Relaxed structures: Fm-3m Yb(100) on Fm-3m ZrC(100)

4 cells of Yb(100) on 5 of ZrC(100), with [01-1] along [01-3]; the film is strained by −1.7% and −1.7% in the plane and +2.3% along its normal. The learned potential PET-MAD placed the film on the substrate, for up to three pairs of terminations. DFT then relaxed up to 6 Å on each side of the interface, with the rest of the substrate held and the rest of the film rigid, and the same atoms of each slab alone.

The interface (C25Yb20Zr25), relaxed in r2SCAN+rVV10:
70
Lattice="3.3272 6.6543 0 -6.6543 3.3272 0 0 0 38.4" pbc="T T F"
C -1.665 1.66 7.346
C -4.992 4.987 7.346
C -1.665 4.987 7.346
C 1.662 4.987 7.346
C -1.665 8.315 7.346
Zr -3.33 3.326 7.422
Zr -0.003 3.326 7.422
Zr -3.33 6.654 7.422
Zr -0.003 6.654 7.422
Zr 3.324 6.654 7.422
Zr -1.665 1.665 9.714
C -3.33 3.325 9.676
C -0.003 3.325 9.676
Zr -4.992 4.992 9.714
Zr -1.665 4.992 9.714
Zr 1.662 4.992 9.714
C -3.33 6.652 9.676
C -0.003 6.652 9.676
C 3.324 6.652 9.676
Zr -1.665 8.319 9.714
Zr 0 0 12.035
C -1.664 1.664 12.035
Zr -3.327 3.327 12.035
Zr 0 3.327 12.035
C -4.991 4.991 12.035
C -1.664 4.991 12.035
C 1.664 4.991 12.035
Zr -3.327 6.654 12.035
Zr 0 6.654 12.035
C -1.664 8.318 12.035
Zr -4.991 4.991 14.349
Zr -1.667 1.658 14.359
C -3.321 3.328 14.422
C -0.006 3.326 14.422
Zr -1.66 4.996 14.359
Zr 1.658 4.994 14.359
C -3.328 6.66 14.422
C 0 6.654 14.444
Zr -1.658 8.314 14.359
C -3.326 9.976 14.422
Zr -3.319 3.339 16.628
Zr -0.008 3.316 16.628
Zr -3.338 6.662 16.628
Zr -3.315 9.973 16.628
Zr 0 6.654 16.691
C -1.65 1.655 16.82
C -4.99 4.991 16.763
C -1.677 4.998 16.82
C 1.656 4.977 16.82
C -1.655 8.331 16.82
Yb -1.218 1.48 19.241
Yb 1.481 4.545 19.242
Yb -2.107 5.174 19.242
Yb -1.479 8.762 19.242
Yb -4.991 4.987 21.871
Yb 0.005 6.652 21.948
Yb -1.662 3.326 22.131
Yb -3.323 8.311 22.131
Yb -0.829 0.828 24.596
Yb -4.156 2.491 24.596
Yb 0.835 4.155 24.596
Yb -2.492 5.819 24.596
Yb -1.662 3.323 27.49
Yb -4.989 4.987 27.49
Yb 0.002 6.65 27.49
Yb -3.325 8.314 27.49
Yb -0.827 0.829 30.339
Yb -4.154 2.493 30.339
Yb 0.837 4.156 30.339
Yb -2.49 5.82 30.339

The strained slab of Fm-3m Yb(100) alone (Yb20), relaxed in r2SCAN+rVV10:
20
Lattice="3.3272 6.6543 0 -6.6543 3.3272 0 0 0 25.6" pbc="T T F"
Yb -0.829 0.843 7.838
Yb -4.168 2.482 7.838
Yb 0.859 4.157 7.838
Yb -2.48 5.797 7.838
Yb -1.655 3.32 10.332
Yb -4.982 4.983 10.332
Yb 0.009 6.647 10.332
Yb -3.318 8.31 10.332
Yb -0.823 0.824 12.851
Yb -4.15 2.488 12.851
Yb 0.841 4.152 12.851
Yb -2.486 5.815 12.851
Yb -1.656 3.32 15.744
Yb -4.983 4.983 15.744
Yb 0.008 6.647 15.744
Yb -3.319 8.31 15.744
Yb -0.821 0.826 18.593
Yb -4.148 2.489 18.593
Yb 0.843 4.153 18.593
Yb -2.484 5.816 18.593
